Relaxed point defects in Mg2Cd2Te3Se (C2)

Each is one defect in a periodic cell, named by the atoms that it adds and removes. Nearby atoms may have rearranged, and its site needn't be the most stable one. Unless it was free, the lattice is the bulk crystal's, which may come from another functional.

Cd in place of one Te atom (Cd13Mg12Se6Te17, charge -4), relaxed in r2SCAN+rVV10:
48
Lattice="4.2583 -9.538 5.6968 4.2583 9.538 5.6968 -5.6999 0 11.3579" pbc="T T T"
Mg 0.682 0.342 2.762
Cd 0.81 3.072 4.103
Cd 2.802 0.677 4.694
Te 4.278 -1.793 5.744
Te 4.319 -7.955 5.8
Cd 0.393 1.045 6.034
Cd 2.245 -6.106 6.435
Cd 2.063 6.48 6.589
Te -0.197 -1.646 7.268
Mg 4.677 3.101 7.806
Mg -2.411 -0.125 7.886
Mg 4.908 -3.337 7.95
Se 2.736 1.591 8.404
Se 2.883 8.144 8.54
Se 2.842 -4.674 8.563
Mg 0.805 3.138 8.99
Mg 0.894 -3.218 9.228
Te -1.423 1.639 9.84
Te 5.678 4.825 9.809
Te -1.352 -4.732 9.915
Te 5.662 -1.535 9.958
Cd 3.528 0.283 10.54
Cd 3.55 6.547 10.58
Te 1.416 4.76 11.231
Te 1.425 -1.522 11.393
Te 1.451 -7.945 11.473
Cd -0.69 6.533 12.025
Cd -0.74 -6.353 12.161
Cd -0.707 0.193 12.166
Te 4.129 -4.741 12.697
Te -2.741 4.813 12.833
Te -2.922 -1.379 12.9
Te 4.37 1.695 12.865
Mg 2.157 3.237 13.447
Mg 2.048 -3.201 13.552
Se 0.159 1.821 14.108
Se -0.011 -4.674 14.17
Se -0.144 7.992 14.253
Mg -2.014 -3.195 14.826
Mg 5.135 0.025 14.983
Mg -2.03 3.07 14.98
Te 2.796 -1.395 15.542
Cd 0.676 -6.216 16.283
Cd 0.444 0.169 16.259
Cd 0.789 6.55 16.371
Te -1.398 4.902 17.063
Te 1.275 1.619 18.577
Mg 2.175 -0.012 20.659

Cd in place of one Te atom (Cd13Mg12Se6Te17, charge -3, atomic moments summing to 0.4 μB), relaxed in r2SCAN+rVV10:
48
Lattice="4.2583 -9.538 5.6968 4.2583 9.538 5.6968 -5.6999 0 11.3579" pbc="T T T"
Mg 0.796 0.426 2.672
Cd 0.683 3.181 4.016
Te 1.459 -4.683 4.122
Cd 2.762 0.909 5.329
Cd -0.03 0.794 5.446
Cd 2.225 -6.112 6.434
Cd 2.074 6.465 6.6
Te -0.2 -1.596 7.248
Mg 4.738 3.135 7.826
Mg 4.903 -3.256 7.898
Mg -2.428 -0.122 7.927
Se 2.797 1.61 8.4
Se 2.832 -4.603 8.511
Se 2.95 8.142 8.513
Mg 0.834 3.117 9.01
Mg 0.873 -3.179 9.219
Te -1.388 -4.663 9.938
Te -1.403 1.638 9.86
Te 5.664 -1.534 9.972
Cd 3.542 0.268 10.544
Cd 3.54 6.53 10.582
Te 1.434 4.721 11.262
Te 1.457 -1.531 11.399
Te 1.332 -7.985 11.481
Cd -0.659 6.48 12.077
Cd -0.783 -6.254 12.184
Cd -0.659 0.191 12.176
Te 4.197 -4.872 12.608
Te -2.888 -1.35 12.943
Te 4.338 1.704 12.87
Te -2.758 4.813 12.86
Mg 2.12 -3.293 13.483
Mg 2.105 3.217 13.522
Se 0.025 -4.656 14.192
Se 0.108 1.774 14.196
Se -0.15 7.983 14.283
Mg -1.972 -3.166 14.855
Mg 5.169 -0.007 14.926
Mg -2.143 2.978 14.977
Te 2.909 -1.528 15.502
Cd 0.667 0.08 16.23
Cd 0.705 -6.21 16.3
Cd 0.706 6.565 16.427
Te -1.428 4.852 17.041
Te -1.382 -7.938 17.132
Te -1.382 -1.67 17.074
Te 1.305 1.616 18.555
Mg 2.166 -0.014 20.653

One interstitial Mg atom (Cd32Mg33Se16Te48, charge +2), relaxed in r2SCAN+rVV10:
129
Lattice="17.0665 0 -5.6432 5.6999 12.7174 -11.3579 -5.6999 12.7174 11.3579" pbc="T T T"
Se 21.314 11.219 -14.146
Mg 19.313 12.674 -13.495
Te 17.084 11.22 -12.802
Cd 14.931 12.885 -12.112
Te 19.907 8.001 -11.315
Te 12.817 11.172 -11.339
Te 19.851 14.306 -11.301
Cd 10.712 12.861 -10.56
Cd 17.79 9.706 -10.548
Cd 17.76 16.076 -10.515
Te 15.61 8.067 -9.866
Te 8.538 11.207 -9.882
Te 15.623 14.395 -9.85
Mg 13.382 9.546 -9.153
Mg 6.282 12.56 -9.157
Mg 13.419 15.892 -9.131
Se 18.48 4.938 -8.523
Se 11.373 8.095 -8.498
Se 18.482 11.266 -8.483
Se 11.401 14.43 -8.499
Mg 16.485 6.404 -7.856
Mg 9.363 9.528 -7.83
Mg 16.482 12.728 -7.811
Mg 9.473 15.902 -7.785
Mg 16.489 19.075 -7.812
Te 14.234 4.928 -7.198
Te 7.153 8.031 -7.139
Te 14.25 11.232 -7.141
Te 7.148 14.361 -7.121
Te 14.267 17.576 -7.12
Cd 12.045 6.547 -6.432
Cd 4.985 9.655 -6.442
Cd 12.118 12.892 -6.41
Cd 12.122 19.229 -6.418
Cd 4.907 16.003 -6.218
Te 9.965 4.811 -5.657
Te 17.057 8.053 -5.692
Te 9.994 11.167 -5.656
Te 9.972 17.54 -5.639
Cd 14.714 3.341 -5
Cd 7.848 6.516 -4.881
Cd 14.928 9.75 -4.868
Cd 14.961 16.059 -4.86
Cd 7.862 19.257 -4.873
Cd 14.938 22.37 -4.874
Cd 7.909 12.75 -4.68
Te 5.673 4.872 -4.194
Te 12.813 8.027 -4.168
Te 5.644 11.212 -4.185
Te 12.785 14.415 -4.159
Te 12.76 20.759 -4.161
Te 12.715 1.64 -4.149
Te 5.692 17.624 -4.124
Mg 10.511 3.197 -3.468
Mg 3.456 6.367 -3.521
Mg 10.575 9.519 -3.453
Mg 3.428 12.715 -3.45
Mg 10.569 15.899 -3.459
Mg 3.416 19.09 -3.471
Mg 10.539 22.257 -3.472
Se 8.524 1.727 -2.812
Se 8.552 8.076 -2.813
Se 8.549 14.46 -2.775
Se 1.428 17.617 -2.823
Se 8.53 20.807 -2.812
Mg 6.531 3.198 -2.178
Mg 6.521 22.262 -2.16
Mg 13.659 6.355 -2.141
Mg 6.552 9.536 -2.147
Mg 13.642 12.731 -2.136
Mg 6.521 15.893 -2.11
Mg 13.642 19.079 -2.142
Te 4.32 1.666 -1.463
Te 11.448 4.855 -1.454
Te 4.282 8.056 -1.478
Te 4.294 14.405 -1.454
Te 11.403 17.602 -1.455
Te 4.308 20.758 -1.462
Te 11.425 11.219 -1.442
Cd 2.218 3.387 -0.92
Cd 9.293 6.53 -0.755
Cd 2.147 9.752 -0.768
Cd 2.126 16.058 -0.752
Cd 9.237 19.243 -0.756
Cd 2.131 22.382 -0.779
Cd 9.269 12.86 -0.716
Te -0.008 1.66 0.026
Te 7.157 4.798 0.026
Te 7.128 11.173 0.032
Te 0.006 14.352 0.007
Te 7.112 17.551 0.03
Te 0.01 20.703 0.013
Cd 5.197 6.652 0.739
Cd 12.118 9.681 0.799
Cd 4.998 12.878 0.792
Cd 12.108 16.055 0.765
Cd 4.973 19.237 0.802
Te 2.82 4.902 1.481
Te 9.948 8.043 1.513
Te 2.826 11.241 1.497
Te 9.939 14.428 1.528
Te 2.817 17.584 1.498
Mg 0.662 3.295 2.153
Mg 0.608 6.595 2.173
Mg 7.732 9.552 2.214
Mg 0.59 12.731 2.187
Mg 7.674 15.891 2.177
Mg 0.589 19.067 2.192
Se -1.306 4.84 2.813
Se -1.42 11.275 2.845
Se -1.424 17.624 2.846
Se 5.705 8.1 2.889
Se 5.68 14.444 2.859
Mg 3.7 9.583 3.52
Mg 10.775 12.656 3.453
Mg 3.668 15.899 3.516
Te 1.449 14.406 4.211
Te 1.469 8.107 4.261
Te 8.567 11.236 4.26
Cd -0.73 9.75 4.925
Cd 6.364 12.866 4.896
Cd -0.707 16.065 4.898
Te -2.809 7.975 5.669
Te 4.263 11.182 5.715
Te -2.831 14.362 5.685
Cd 2.136 12.894 6.464
Te -0.024 11.243 7.186
Mg -2.26 12.719 7.846
Se -4.253 11.249 8.524

One interstitial Cd atom (Cd33Mg32Se16Te48, charge +2), relaxed in r2SCAN+rVV10:
129
Lattice="17.0665 0 -5.6432 5.6999 12.7174 -11.3579 -5.6999 12.7174 11.3579" pbc="T T T"
Se 21.333 11.252 -14.158
Mg 19.331 12.712 -13.501
Te 17.121 11.2 -12.81
Cd 14.982 12.862 -12.129
Te 12.878 11.126 -11.358
Cd 10.691 12.657 -10.607
Cd 17.796 9.688 -10.546
Cd 17.816 16.041 -10.512
Te 15.623 8.038 -9.867
Te 8.467 11.185 -9.871
Te 15.656 14.358 -9.85
Mg 13.388 9.487 -9.15
Mg 6.265 12.703 -9.158
Mg 13.526 15.856 -9.036
Se 18.475 4.922 -8.513
Se 11.372 8.059 -8.503
Se 11.349 14.45 -8.528
Mg 9.366 9.498 -7.852
Mg 16.448 6.359 -7.84
Mg 16.51 12.702 -7.797
Mg 16.504 19.058 -7.801
Mg 9.303 15.895 -7.668
Te 7.13 8.038 -7.158
Te 14.267 11.196 -7.15
Te 14.244 4.855 -7.139
Te 7.101 14.382 -7.13
Te 14.266 17.595 -7.072
Cd 4.972 9.693 -6.455
Cd 12.082 6.506 -6.44
Cd 4.951 16.059 -6.423
Cd 12.098 19.247 -6.392
Cd 12.131 12.742 -6.275
Te 9.961 4.803 -5.664
Te 2.852 7.991 -5.678
Te 17.067 7.989 -5.663
Te 9.903 11.17 -5.682
Te 2.846 14.339 -5.673
Te 17.042 1.611 -5.628
Te 9.969 17.558 -5.603
Te 17.057 20.699 -5.631
Cd 14.908 3.342 -4.884
Cd 7.843 6.501 -4.933
Cd 14.931 9.683 -4.858
Cd 7.797 12.883 -4.852
Cd 7.804 19.233 -4.866
Cd 14.941 22.41 -4.867
Cd 14.977 16.04 -4.837
Te 12.778 1.666 -4.178
Te 5.662 4.874 -4.194
Te 12.759 8.033 -4.175
Te 5.645 11.214 -4.193
Te 12.764 14.426 -4.157
Te 5.656 17.574 -4.179
Te 12.776 20.768 -4.151
Mg 10.554 3.159 -3.512
Mg 3.431 6.364 -3.519
Mg 10.546 9.555 -3.496
Mg 3.427 12.714 -3.485
Mg 3.429 19.063 -3.487
Mg 10.537 22.246 -3.473
Mg 10.519 15.889 -3.437
Se 8.508 8.106 -2.868
Se 8.563 1.686 -2.837
Se 15.613 4.878 -2.796
Se 1.429 11.241 -2.833
Se 15.627 11.248 -2.798
Se 8.516 14.432 -2.805
Se 1.429 17.603 -2.821
Se 8.528 20.792 -2.821
Mg 6.617 3.193 -2.263
Mg 6.513 9.568 -2.155
Mg 6.51 22.22 -2.178
Mg 13.611 6.352 -2.139
Mg 13.621 12.704 -2.138
Mg 6.51 15.891 -2.15
Mg 13.632 19.072 -2.138
Te 4.304 1.661 -1.533
Te 4.287 8.043 -1.489
Te 4.291 14.389 -1.467
Te 4.293 20.741 -1.465
Te 11.397 4.812 -1.441
Te 11.389 11.213 -1.446
Te 11.401 17.587 -1.45
Cd 1.973 3.341 -0.85
Cd 9.483 6.726 -0.856
Cd 2.129 9.715 -0.756
Cd 2.14 16.041 -0.757
Cd 9.22 19.223 -0.76
Cd 2.117 22.365 -0.789
Cd 9.226 12.872 -0.746
Te 14.207 7.979 0.045
Te 7.101 11.173 0.027
Te 0.01 14.339 0.015
Te 14.209 14.368 0.035
Te 7.106 17.522 0.02
Te 7.202 4.815 0.054
Cd 4.949 3.262 0.698
Cd 5.024 6.672 0.801
Cd 12.083 9.683 0.804
Cd 4.977 12.883 0.793
Cd 12.054 16.047 0.79
Cd 4.979 19.208 0.787
Te 2.796 4.901 1.51
Te 9.902 8.039 1.544
Te 2.813 11.224 1.497
Te 9.907 14.399 1.511
Te 2.808 17.574 1.493
Mg 0.438 6.446 2.219
Mg 7.682 9.571 2.211
Mg 0.578 12.702 2.193
Mg 7.674 15.889 2.197
Mg 0.583 19.059 2.184
Se 5.689 8.099 2.908
Se 12.76 11.239 2.889
Se 5.672 14.434 2.86
Se -1.427 17.614 2.86
Mg 3.659 9.556 3.526
Mg 10.755 12.71 3.52
Mg 3.668 15.891 3.509
Te 1.444 8.032 4.219
Te 8.549 11.222 4.243
Te 1.444 14.392 4.206
Cd -0.74 9.684 4.907
Cd 6.375 12.875 4.913
Cd -0.703 16.046 4.899
Te 4.265 11.161 5.705
Cd 2.14 12.859 6.438
Te -0.032 11.216 7.171
Mg -2.331 12.607 7.727

One Cd vacancy (Cd31Mg32Se16Te48, charge -2), relaxed in r2SCAN+rVV10:
127
Lattice="17.0665 0 -5.6432 5.6999 12.7174 -11.3579 -5.6999 12.7174 11.3579" pbc="T T T"
Mg 19.384 12.812 -13.378
Te 17.125 11.238 -12.819
Cd 14.957 12.876 -12.096
Te 12.807 11.177 -11.335
Cd 17.788 9.713 -10.555
Cd 10.669 12.874 -10.551
Cd 17.952 15.935 -10.589
Te 15.623 8.043 -9.852
Te 8.485 11.239 -9.861
Te 15.637 14.426 -9.855
Mg 13.39 9.538 -9.155
Mg 13.389 15.886 -9.152
Mg 6.317 12.834 -9.051
Se 18.483 4.902 -8.474
Se 11.372 8.083 -8.506
Se 4.285 11.298 -8.505
Se 18.483 11.259 -8.474
Se 11.362 14.45 -8.491
Mg 16.468 6.361 -7.808
Mg 9.368 9.556 -7.842
Mg 16.472 12.723 -7.837
Mg 9.256 15.801 -7.798
Mg 16.513 19.058 -7.838
Te 14.248 4.847 -7.133
Te 7.133 8.049 -7.147
Te 14.246 11.221 -7.123
Te 6.92 14.611 -7.083
Te 14.261 17.586 -7.135
Cd 12.102 6.523 -6.435
Cd 4.981 9.748 -6.435
Cd 12.059 12.867 -6.439
Cd 12.06 19.212 -6.423
Te 9.967 4.811 -5.651
Te 2.856 7.998 -5.676
Te 9.925 11.184 -5.653
Te 3.088 14.455 -5.696
Te 9.925 17.539 -5.671
Te 17.041 1.637 -5.627
Te 17.062 20.708 -5.643
Cd 7.776 12.985 -5.043
Cd 7.843 6.525 -4.891
Cd 14.942 9.674 -4.871
Cd 14.937 16.045 -4.883
Cd 14.981 3.448 -4.766
Cd 7.692 19.149 -4.81
Cd 14.962 22.449 -4.834
Te 5.603 17.409 -4.43
Te 12.808 1.697 -4.152
Te 5.664 4.865 -4.187
Te 12.761 8.041 -4.16
Te 5.675 11.25 -4.175
Te 12.757 14.403 -4.173
Te 12.784 20.769 -4.176
Mg 3.386 12.762 -3.586
Mg 10.578 3.176 -3.455
Mg 3.426 6.363 -3.49
Mg 10.536 9.547 -3.488
Mg 10.5 15.901 -3.504
Mg 3.558 18.96 -3.534
Mg 10.545 22.255 -3.466
Se 1.442 17.61 -2.862
Se 8.539 1.724 -2.814
Se 8.531 8.079 -2.812
Se 15.634 11.252 -2.797
Se 8.499 14.444 -2.844
Se 15.634 17.62 -2.806
Se 8.529 20.803 -2.82
Mg 6.477 15.981 -2.291
Mg 6.524 3.176 -2.151
Mg 13.714 6.295 -2.182
Mg 6.519 9.554 -2.174
Mg 13.62 12.711 -2.151
Mg 6.516 22.246 -2.153
Mg 13.621 19.082 -2.142
Te 4.286 1.689 -1.461
Te 4.301 8.039 -1.462
Te 4.306 14.388 -1.488
Te 11.391 17.576 -1.459
Te 4.283 20.743 -1.489
Te 11.436 4.845 -1.428
Te 11.392 11.221 -1.443
Cd 9.274 6.492 -0.761
Cd 2.122 9.695 -0.774
Cd 9.215 12.903 -0.798
Cd 2.152 16.05 -0.813
Cd 9.215 19.234 -0.757
Cd 2.137 22.413 -0.765
Cd 2.098 3.335 -0.734
Te 7.114 4.816 0.024
Te 0.016 7.982 0.02
Te 7.119 11.167 0.029
Te 0.009 14.349 0.002
Te 7.099 17.512 -0.002
Cd 4.961 6.497 0.806
Cd 12.12 9.67 0.801
Cd 4.984 12.887 0.772
Cd 12.08 16.06 0.809
Cd 4.991 19.233 0.77
Te 2.803 4.858 1.515
Te 9.924 8.038 1.51
Te 2.821 11.218 1.496
Te 9.919 14.389 1.498
Te 2.814 17.573 1.481
Mg 0.507 6.298 2.233
Mg 7.696 9.531 2.21
Mg 0.582 12.704 2.181
Mg 7.69 15.899 2.191
Mg 0.589 19.076 2.18
Se 5.682 8.08 2.864
Se 12.785 11.259 2.876
Se 5.684 14.434 2.867
Se -1.387 4.833 2.955
Mg 3.656 9.519 3.531
Mg 3.678 15.901 3.518
Mg 10.785 12.729 3.556
Te 1.459 8.014 4.231
Te 8.556 11.216 4.234
Te 1.446 14.394 4.214
Cd -0.719 9.646 4.9
Cd -0.722 16.056 4.905
Cd 6.407 12.898 4.962
Te -2.843 7.96 5.686
Te 4.271 11.171 5.701
Te -2.852 14.349 5.681
Cd 2.14 12.865 6.481
Te -0.039 11.213 7.163
Mg -2.264 12.712 7.872
